Relaxed structures: P63/mcm Sc5Ge3(10-10) on P-62m TaN(10-10)

2 cells of Sc5Ge3(10-10) on 6 of TaN(10-10), with [0001] along [0001]; the film is strained by −1.3% and −1.7% in the plane and +0.8% along its normal. The learned potential PET-MAD placed the film on the substrate, for up to three pairs of terminations. DFT then relaxed up to 6 Å on each side of the interface, with the rest of the substrate held and the rest of the film rigid, and the same atoms of each slab alone.

The interface (24 Ge, 54 N, 40 Sc and 54 Ta atoms), relaxed in r2SCAN+rVV10:
172
Lattice="5.81 0 0 0 15.5782 0 0 0 40.32" pbc="T T F"
Ta 1.453 0.236 7.316
Ta 4.358 0.236 7.316
N 0.005 1.69 7.291
N 2.91 1.69 7.291
Ta 1.453 5.429 7.316
Ta 4.358 5.429 7.316
N 0.005 6.883 7.291
N 2.91 6.883 7.291
Ta 1.453 10.622 7.316
Ta 4.358 10.622 7.316
N 0.005 12.076 7.291
N 2.91 12.076 7.291
N 0.002 4.234 8.243
N 2.907 4.234 8.243
N 0.002 9.427 8.243
N 2.907 9.427 8.243
N 0.002 14.62 8.243
N 2.907 14.62 8.243
Ta 1.455 2.652 8.581
Ta 4.36 2.652 8.581
Ta 1.455 7.845 8.581
Ta 4.36 7.845 8.581
Ta 1.455 13.037 8.581
Ta 4.36 13.037 8.581
Ta 0.001 0 10.109
Ta 2.906 0 10.109
N 0.002 2.042 10.075
N 2.907 2.042 10.075
Ta 0.001 5.192 10.109
Ta 2.906 5.192 10.109
N 0.002 7.235 10.075
N 2.907 7.235 10.075
Ta 0.001 10.385 10.109
Ta 2.906 10.385 10.109
N 0.002 12.428 10.075
N 2.907 12.428 10.075
Ta 1.453 2.595 11.588
Ta 4.358 2.595 11.588
Ta 1.453 7.788 11.588
Ta 4.358 7.788 11.588
Ta 1.453 12.98 11.588
Ta 4.358 12.98 11.588
N 0 4.173 11.866
N 2.905 4.173 11.866
N 0 9.366 11.866
N 2.905 9.366 11.866
N 0 14.559 11.866
N 2.905 14.559 11.866
N 0 1.577 12.83
N 2.905 1.577 12.83
N 0 6.769 12.83
N 2.905 6.769 12.83
N 0 11.962 12.83
N 2.905 11.962 12.83
Ta 1.452 0 13.097
Ta 4.357 0 13.097
Ta 1.452 5.193 13.097
Ta 4.357 5.193 13.097
Ta 1.452 10.386 13.097
Ta 4.357 10.386 13.097
Ta 0.002 2.607 14.583
Ta 2.907 2.607 14.583
N 0.003 4.651 14.588
N 2.908 4.652 14.588
Ta 0.005 7.785 14.604
Ta 2.909 7.787 14.604
N 0.003 9.817 14.594
N 2.908 9.818 14.596
Ta 0.003 12.979 14.59
Ta 2.908 12.977 14.592
N 0.003 15.016 14.591
N 2.907 15.014 14.59
Ta 1.459 5.223 16.089
Ta 4.361 5.223 16.087
Ta 1.458 10.364 16.103
Ta 4.365 10.364 16.105
Ta 1.458 15.57 16.095
Ta 4.363 15.572 16.092
N 0.003 1.573 16.327
N 2.91 1.57 16.324
N 0.002 11.939 16.334
N 2.913 11.938 16.338
N 0.008 6.782 16.379
N 2.915 6.787 16.381
N 0.004 4.212 17.291
N 2.909 4.201 17.291
N 0.015 9.332 17.335
N 2.912 9.354 17.35
N 0.005 14.561 17.335
N 2.922 14.555 17.333
Ta 1.457 2.613 17.54
Ta 4.36 2.623 17.55
Ta 1.46 12.954 17.576
Ta 4.358 12.955 17.582
Ta 1.463 7.76 17.677
Ta 4.378 7.769 17.669
N 0.01 2.111 19.028
N 2.9 2.117 19.015
N 0.016 12.367 19.001
Ta 0.062 0.066 19.081
Ta 2.929 0.082 19.077
Ta 2.931 5.248 19.067
Ta 5.794 5.192 19.062
Ta 2.919 10.294 19.112
Ta 5.808 10.335 19.094
N 2.88 12.367 19.08
N 0.036 7.228 19.23
N 2.937 7.271 19.151
Sc 1.432 2.895 20.44
Sc 4.307 2.665 20.507
Sc 4.39 12.612 20.491
Sc 1.388 12.957 20.508
Sc 4.406 7.729 20.775
Sc 1.542 7.768 20.805
Ge 3.115 5.219 21.68
Ge 0.149 10.185 21.694
Sc 4.621 15.264 21.794
Sc 1.735 0.116 21.851
Ge 0.108 2.075 22.525
Ge 3.006 13.29 22.562
Ge 3.279 9.227 23.237
Ge 0.39 6.179 23.274
Ge 3.441 1.518 23.483
Ge 0.489 13.891 23.501
Sc 1.775 3.686 23.852
Sc 4.677 3.982 23.869
Sc 1.748 11.408 23.868
Sc 4.664 11.69 23.855
Sc 3.148 6.74 24.218
Sc 0.235 8.654 24.23
Sc 0.238 0.737 24.726
Sc 3.147 14.668 24.73
Sc 3.199 1.773 26.157
Ge 0.291 2.972 26.158
Ge 3.201 4.639 26.157
Sc 0.292 5.838 26.157
Sc 3.199 9.562 26.157
Ge 0.291 10.761 26.158
Ge 3.201 12.428 26.157
Sc 0.292 13.627 26.157
Sc 0.293 0.854 27.829
Sc 3.198 6.756 27.826
Sc 0.293 8.643 27.829
Sc 3.198 14.546 27.826
Sc 1.748 3.805 28.445
Sc 1.748 11.594 28.445
Sc 4.651 3.807 28.45
Sc 4.651 11.596 28.45
Ge 3.201 1.442 28.833
Ge 0.296 6.168 28.837
Ge 3.201 9.232 28.833
Ge 0.296 13.957 28.837
Ge 0.297 2.29 30.392
Ge 3.2 5.321 30.395
Ge 0.297 10.079 30.392
Ge 3.2 13.11 30.395
Sc 1.746 7.7 30.723
Sc 4.651 7.701 30.725
Sc 1.746 15.489 30.723
Sc 4.651 15.49 30.725
Sc 3.196 2.846 31.341
Sc 0.294 4.762 31.342
Sc 3.196 10.636 31.341
Sc 0.294 12.551 31.342
Ge 3.201 0.854 32.983
Ge 0.289 6.751 32.988
Ge 3.201 8.643 32.983
Ge 0.289 14.54 32.988
Sc 0.295 1.654 33.074
Sc 3.189 5.958 33.078
Sc 0.295 9.443 33.074
Sc 3.189 13.747 33.078

The strained slab of P63/mcm Sc5Ge3(10-10) alone (24 Ge and 40 Sc atoms), relaxed in r2SCAN+rVV10:
64
Lattice="5.81 0 0 0 15.5782 0 0 0 25.6" pbc="T T F"
Sc 3.297 2.66 6.786
Sc 0.392 4.819 6.786
Sc 3.297 10.449 6.786
Sc 0.392 12.608 6.786
Sc 1.845 7.634 7.305
Sc 4.75 7.635 7.308
Sc 1.845 15.423 7.305
Sc 4.75 15.424 7.308
Ge 0.394 2.249 7.462
Ge 3.298 5.231 7.462
Ge 0.394 10.038 7.462
Ge 3.298 13.02 7.462
Ge 3.297 1.358 9.204
Ge 0.393 6.121 9.204
Ge 3.297 9.147 9.204
Ge 0.393 13.91 9.204
Sc 1.845 3.74 9.537
Sc 4.75 3.739 9.533
Sc 1.845 11.529 9.537
Sc 4.75 11.528 9.533
Sc 0.393 0.814 10.185
Sc 3.297 6.665 10.185
Sc 0.393 8.603 10.185
Sc 3.297 14.454 10.185
Sc 3.298 1.707 11.874
Ge 0.39 2.906 11.875
Ge 3.3 4.573 11.874
Sc 0.391 5.773 11.875
Sc 3.298 9.496 11.874
Ge 0.39 10.696 11.875
Ge 3.3 12.362 11.874
Sc 0.391 13.562 11.875
Sc 0.392 0.788 13.546
Sc 3.297 6.691 13.544
Sc 0.392 8.577 13.546
Sc 3.297 14.48 13.544
Sc 1.847 3.74 14.163
Sc 4.75 3.741 14.168
Sc 1.847 11.529 14.163
Sc 4.75 11.53 14.168
Ge 3.3 1.377 14.551
Ge 0.396 6.102 14.555
Ge 3.3 9.166 14.551
Ge 0.396 13.891 14.555
Ge 0.397 2.225 16.109
Ge 3.3 5.256 16.112
Ge 0.397 10.014 16.109
Ge 3.3 13.045 16.112
Sc 1.845 7.634 16.44
Sc 4.75 7.635 16.442
Sc 1.845 15.423 16.44
Sc 4.75 15.424 16.442
Sc 3.296 2.781 17.058
Sc 0.394 4.697 17.059
Sc 3.296 10.57 17.058
Sc 0.394 12.486 17.059
Ge 3.3 0.789 18.7
Ge 0.389 6.685 18.705
Ge 3.3 8.578 18.7
Ge 0.389 14.475 18.705
Sc 0.395 1.588 18.792
Sc 3.288 5.893 18.796
Sc 0.395 9.377 18.792
Sc 3.288 13.682 18.796

The interface (24 Ge, 54 N, 40 Sc and 54 Ta atoms), relaxed in r2SCAN+rVV10:
172
Lattice="5.81 0 0 0 15.5782 0 0 0 40.32" pbc="T T F"
N 0.005 4.114 7.053
N 2.91 4.114 7.053
N 0.005 9.307 7.053
N 2.91 9.307 7.053
N 0.005 14.5 7.053
N 2.91 14.5 7.053
Ta 1.457 2.806 7.434
Ta 4.362 2.806 7.434
Ta 1.457 7.998 7.434
Ta 4.362 7.998 7.434
Ta 1.457 13.191 7.434
Ta 4.362 13.191 7.434
Ta 0.001 0.018 8.709
Ta 2.906 0.018 8.709
Ta 0.001 5.21 8.709
Ta 2.906 5.21 8.709
Ta 0.001 10.403 8.709
Ta 2.906 10.403 8.709
N 0.004 2.041 8.799
N 2.909 2.041 8.799
N 0.004 7.234 8.799
N 2.909 7.234 8.799
N 0.004 12.427 8.799
N 2.909 12.427 8.799
Ta 1.454 2.601 10.301
Ta 4.359 2.601 10.301
Ta 1.454 7.793 10.301
Ta 4.359 7.793 10.301
Ta 1.454 12.986 10.301
Ta 4.359 12.986 10.301
N 0.001 4.197 10.504
N 2.906 4.197 10.504
N 0.001 9.389 10.504
N 2.906 9.389 10.504
N 0.001 14.582 10.504
N 2.906 14.582 10.504
N 0.001 1.585 11.53
N 2.906 1.585 11.53
N 0.001 6.778 11.53
N 2.906 6.778 11.53
N 0.001 11.97 11.53
N 2.906 11.97 11.53
Ta 1.453 0.003 11.771
Ta 4.358 0.003 11.771
Ta 1.453 5.196 11.771
Ta 4.358 5.196 11.771
Ta 1.453 10.388 11.771
Ta 4.358 10.388 11.771
Ta 0 2.596 13.284
Ta 2.905 2.596 13.284
N 0 4.636 13.284
N 2.905 4.636 13.284
Ta 0 7.789 13.284
Ta 2.905 7.789 13.284
N 0 9.829 13.284
N 2.905 9.829 13.284
Ta 0 12.982 13.284
Ta 2.905 12.982 13.284
N 0 15.021 13.284
N 2.905 15.021 13.284
Ta 1.464 5.19 14.782
Ta 4.365 5.192 14.782
Ta 1.454 10.379 14.803
Ta 4.36 10.378 14.804
Ta 1.44 15.561 14.791
Ta 4.348 15.558 14.79
N 2.9 1.554 15.018
N 5.802 1.552 15.013
N 0.02 6.771 15.034
N 2.925 6.771 15.033
N 2.893 11.951 15.029
N 5.794 11.954 15.033
N 0.005 4.166 15.995
N 2.917 4.182 16.03
N 2.878 14.561 16.043
N 0.027 9.408 16.101
N 2.923 9.397 16.09
N 5.782 14.567 16.068
Ta 1.447 2.578 16.224
Ta 4.349 2.577 16.23
Ta 1.493 7.79 16.276
Ta 4.394 7.793 16.265
Ta 1.418 12.967 16.261
Ta 4.325 12.965 16.271
N 2.882 2.024 17.695
N 5.788 1.97 17.665
N 0.079 7.2 17.711
N 2.973 7.176 17.728
N 2.847 12.354 17.698
N 5.76 12.372 17.737
Ta 0.048 5.168 17.783
Ta 2.946 5.14 17.866
Ta 5.745 15.526 17.919
Ta 2.85 15.57 17.851
Ta 0.029 10.325 17.983
Ta 2.93 10.32 17.959
Ta 1.408 2.644 19.096
Ta 4.363 2.557 19.149
Ta 4.487 7.829 19.143
Ta 1.385 13.014 19.165
Ta 4.233 13.01 19.154
Ta 1.562 7.633 19.251
N 5.805 4.053 19.419
N 2.95 4.015 19.613
N 2.795 14.534 19.588
N 0.157 9.118 19.748
N 3.001 9.142 19.776
N 5.678 14.43 19.833
Sc 4.702 5.228 20.745
Sc 1.601 10.495 20.731
Sc 1.289 0.094 20.788
Sc 4.129 15.53 20.899
Sc 2.695 3.09 21.571
Sc 5.52 12.921 21.614
Ge 5.435 2.392 21.733
Sc 0.309 7.918 21.838
Sc 3.296 8.22 21.817
Ge 2.446 13.103 21.827
Ge 1.952 5.752 22.057
Ge 5.01 10.374 22.421
Ge 2.072 1.711 23.749
Ge 4.745 6.46 23.658
Ge 1.795 9.513 23.662
Sc 0.495 4.167 23.835
Ge 4.949 14.256 23.774
Sc 3.453 11.73 24.084
Sc 3.397 4.19 24.216
Sc 0.551 11.86 24.251
Sc 4.917 1.226 24.438
Sc 2.034 14.715 24.368
Sc 1.949 7.036 24.725
Sc 4.885 8.888 24.776
Sc 1.972 2.054 26.383
Ge 4.874 3.253 26.384
Ge 1.974 4.92 26.383
Sc 4.875 6.12 26.383
Sc 1.972 9.843 26.383
Ge 4.874 11.042 26.384
Ge 1.974 12.709 26.383
Sc 4.875 13.909 26.383
Sc 4.876 1.135 28.055
Sc 1.971 7.038 28.052
Sc 4.876 8.924 28.055
Sc 1.971 14.827 28.052
Sc 0.521 4.087 28.671
Sc 3.424 4.088 28.676
Sc 0.521 11.876 28.671
Sc 3.424 11.877 28.676
Ge 1.974 1.724 29.059
Ge 4.879 6.449 29.063
Ge 1.974 9.513 29.059
Ge 4.879 14.238 29.063
Ge 4.88 2.572 30.617
Ge 1.973 5.603 30.621
Ge 4.88 10.361 30.617
Ge 1.973 13.392 30.621
Sc 0.519 0.192 30.949
Sc 0.519 7.981 30.949
Sc 3.424 0.193 30.951
Sc 3.424 7.982 30.951
Sc 1.969 3.128 31.566
Sc 4.877 5.044 31.568
Sc 1.969 10.917 31.566
Sc 4.877 12.833 31.568
Ge 1.974 1.136 33.209
Ge 4.872 7.032 33.214
Ge 1.974 8.925 33.209
Ge 4.872 14.821 33.214
Sc 4.878 1.935 33.3
Sc 1.962 6.239 33.304
Sc 4.878 9.724 33.3
Sc 1.962 14.029 33.304

The interface (24 Ge, 54 N, 40 Sc and 54 Ta atoms), relaxed in r2SCAN+rVV10:
172
Lattice="5.81 0 0 0 15.5782 0 0 0 40.32" pbc="T T F"
N 0.005 1.69 7.346
N 2.91 1.69 7.346
N 0.005 6.883 7.346
N 2.91 6.883 7.346
N 0.005 12.076 7.346
N 2.91 12.076 7.346
Ta 1.453 0.236 7.371
Ta 4.358 0.236 7.371
Ta 1.453 5.429 7.371
Ta 4.358 5.429 7.371
Ta 1.453 10.622 7.371
Ta 4.358 10.622 7.371
N 0.002 4.234 8.297
N 2.907 4.234 8.297
N 0.002 9.427 8.297
N 2.907 9.427 8.297
N 0.002 14.62 8.297
N 2.907 14.62 8.297
Ta 1.455 2.652 8.636
Ta 4.36 2.652 8.636
Ta 1.455 7.845 8.636
Ta 4.36 7.845 8.636
Ta 1.455 13.037 8.636
Ta 4.36 13.037 8.636
N 0.002 2.042 10.13
N 2.907 2.042 10.13
N 0.002 7.235 10.13
N 2.907 7.235 10.13
N 0.002 12.428 10.13
N 2.907 12.428 10.13
Ta 0.001 0 10.164
Ta 2.906 0 10.164
Ta 0.001 5.192 10.164
Ta 2.906 5.192 10.164
Ta 0.001 10.385 10.164
Ta 2.906 10.385 10.164
Ta 1.453 2.595 11.642
Ta 4.358 2.595 11.642
Ta 1.453 7.788 11.642
Ta 4.358 7.788 11.642
Ta 1.453 12.98 11.642
Ta 4.358 12.98 11.642
N 0 4.173 11.921
N 2.905 4.173 11.921
N 0 9.366 11.921
N 2.905 9.366 11.921
N 0 14.559 11.921
N 2.905 14.559 11.921
N 0 1.577 12.885
N 2.905 1.577 12.885
N 0 6.769 12.885
N 2.905 6.769 12.885
N 0 11.962 12.885
N 2.905 11.962 12.885
Ta 1.452 0 13.152
Ta 4.357 0 13.152
Ta 1.452 5.193 13.152
Ta 4.357 5.193 13.152
Ta 1.452 10.386 13.152
Ta 4.357 10.386 13.152
N 2.908 4.612 14.649
N 5.807 4.613 14.649
Ta 2.909 7.8 14.623
Ta 5.806 7.8 14.623
N 0.001 9.84 14.617
N 2.904 9.84 14.617
Ta 0.002 13.001 14.645
Ta 2.903 13.001 14.645
Ta 2.907 2.578 14.676
Ta 5.808 2.578 14.676
N 0 15.035 14.673
N 2.905 15.035 14.673
Ta 1.452 5.191 16.148
Ta 4.357 5.188 16.148
Ta 1.452 10.426 16.089
Ta 4.357 10.424 16.087
Ta 1.452 15.557 16.204
Ta 4.357 15.56 16.199
N 2.913 6.76 16.36
N 5.801 6.76 16.36
N 0.014 11.979 16.396
N 2.891 11.979 16.396
N 0.001 1.574 16.471
N 2.904 1.574 16.471
N 2.91 9.395 17.264
N 5.805 9.395 17.264
N 0.009 4.228 17.436
N 2.896 4.228 17.436
N 0.007 14.499 17.437
N 2.898 14.499 17.437
Ta 1.452 7.842 17.537
Ta 4.357 7.841 17.585
Ta 1.452 2.607 17.721
Ta 4.357 2.628 17.73
Ta 4.357 12.867 17.688
Ta 1.452 12.871 17.777
N 0.038 7.542 19.036
N 2.867 7.542 19.036
Ta 2.914 0.069 19.104
Ta 5.801 0.068 19.107
Ta 2.943 5.51 19.071
Ta 5.771 5.51 19.07
Ta 2.908 10.201 19.11
Ta 5.806 10.201 19.11
N 2.933 12.191 19.128
N 5.782 12.191 19.129
N 2.927 2.128 19.212
N 5.788 2.127 19.212
Sc 1.452 7.934 20.673
Sc 4.357 12.381 20.715
Sc 1.453 1.994 20.769
Sc 4.358 3.374 20.754
Ge 1.456 14.375 21.012
Ge 1.451 4.92 21.166
Ge 4.358 6.451 21.224
Ge 4.353 15.006 21.231
Sc 4.357 9.131 22.317
Sc 1.452 10.989 22.368
Sc 4.357 1.408 22.997
Sc 1.452 3.319 23.196
Sc 0.007 6.196 23.414
Sc 2.896 6.195 23.412
Sc 2.906 13.998 23.406
Sc 5.808 14.001 23.402
Ge 1.453 8.598 23.548
Ge 4.358 11.594 23.485
Ge 1.453 0.791 23.694
Ge 4.357 3.847 23.81
Ge 4.355 7.763 25.202
Ge 1.45 12.452 25.19
Ge 4.357 15.515 25.313
Ge 1.452 4.726 25.394
Sc 2.905 10.112 25.52
Sc 5.809 10.109 25.518
Sc 2.915 2.309 25.748
Sc 5.799 2.308 25.746
Sc 4.355 5.28 26.291
Sc 1.454 7.167 26.29
Sc 4.355 13.069 26.291
Sc 1.454 14.956 26.29
Sc 4.358 0.296 27.96
Ge 1.45 1.496 27.962
Ge 4.36 3.162 27.961
Sc 1.451 4.362 27.961
Sc 4.358 8.085 27.96
Ge 1.45 9.285 27.962
Ge 4.36 10.951 27.961
Sc 1.451 12.151 27.961
Sc 4.355 5.263 29.613
Sc 1.453 7.183 29.614
Sc 4.355 13.053 29.613
Sc 1.453 14.972 29.614
Sc 0 2.33 30.259
Sc 2.906 2.329 30.256
Sc 0 10.119 30.259
Sc 2.906 10.118 30.256
Ge 1.457 4.704 30.623
Ge 4.358 7.743 30.62
Ge 1.457 12.494 30.623
Ge 4.358 15.532 30.62
Ge 1.454 0.821 32.334
Ge 4.36 3.835 32.337
Ge 1.454 8.611 32.334
Ge 4.36 11.624 32.337
Sc 0.003 6.222 32.491
Sc 2.906 6.224 32.498
Sc 0.003 14.011 32.491
Sc 2.906 14.013 32.498
Sc 4.357 1.263 33.03
Sc 1.452 3.396 33.031
Sc 4.357 9.052 33.03
Sc 1.452 11.185 33.031

The strained slab of P63/mcm Sc5Ge3(10-10) alone (24 Ge and 40 Sc atoms), relaxed in r2SCAN+rVV10:
64
Lattice="5.81 0 0 0 15.5782 0 0 0 25.6" pbc="T T F"
Sc 1.455 0.118 6.747
Sc 4.344 4.591 6.748
Sc 1.45 7.907 6.746
Sc 4.348 12.381 6.748
Ge 1.445 5.249 6.842
Ge 4.353 7.25 6.841
Ge 1.447 13.038 6.842
Ge 4.354 15.039 6.841
Sc 4.348 1.366 8.586
Sc 1.449 3.344 8.587
Sc 4.35 9.155 8.586
Sc 1.448 11.133 8.587
Sc 2.899 6.249 9.126
Sc 5.804 6.249 9.126
Sc 2.9 14.038 9.126
Sc 5.805 14.039 9.126
Ge 1.448 0.846 9.422
Ge 4.35 3.864 9.424
Ge 1.447 8.635 9.422
Ge 4.351 11.653 9.424
Ge 1.447 4.729 11.025
Ge 4.351 7.77 11.024
Ge 1.447 12.518 11.025
Ge 4.352 15.56 11.024
Sc 2.899 2.355 11.418
Sc 5.804 2.355 11.414
Sc 2.899 10.144 11.417
Sc 5.804 10.144 11.414
Sc 4.349 5.306 12.046
Sc 1.449 7.193 12.045
Sc 4.349 13.095 12.046
Sc 1.449 14.982 12.045
Sc 4.352 0.322 13.715
Ge 1.444 1.522 13.716
Ge 4.355 3.188 13.715
Sc 1.446 4.388 13.716
Sc 4.352 8.111 13.715
Ge 1.444 9.311 13.716
Ge 4.355 10.977 13.715
Sc 1.446 12.177 13.716
Sc 4.349 5.289 15.368
Sc 1.447 7.209 15.369
Sc 4.349 13.079 15.368
Sc 1.447 14.998 15.369
Sc 2.901 2.355 16.011
Sc 5.805 2.356 16.014
Sc 2.901 10.144 16.011
Sc 5.805 10.145 16.014
Ge 1.451 4.73 16.378
Ge 4.353 7.769 16.375
Ge 1.451 12.52 16.378
Ge 4.353 15.558 16.375
Ge 1.448 0.847 18.088
Ge 4.355 3.861 18.091
Ge 1.448 8.636 18.088
Ge 4.355 11.65 18.091
Sc 5.807 6.248 18.246
Sc 5.807 14.038 18.246
Sc 2.9 6.25 18.253
Sc 2.9 14.039 18.253
Sc 4.352 1.289 18.784
Sc 1.446 3.422 18.785
Sc 4.352 9.078 18.784
Sc 1.446 11.211 18.785
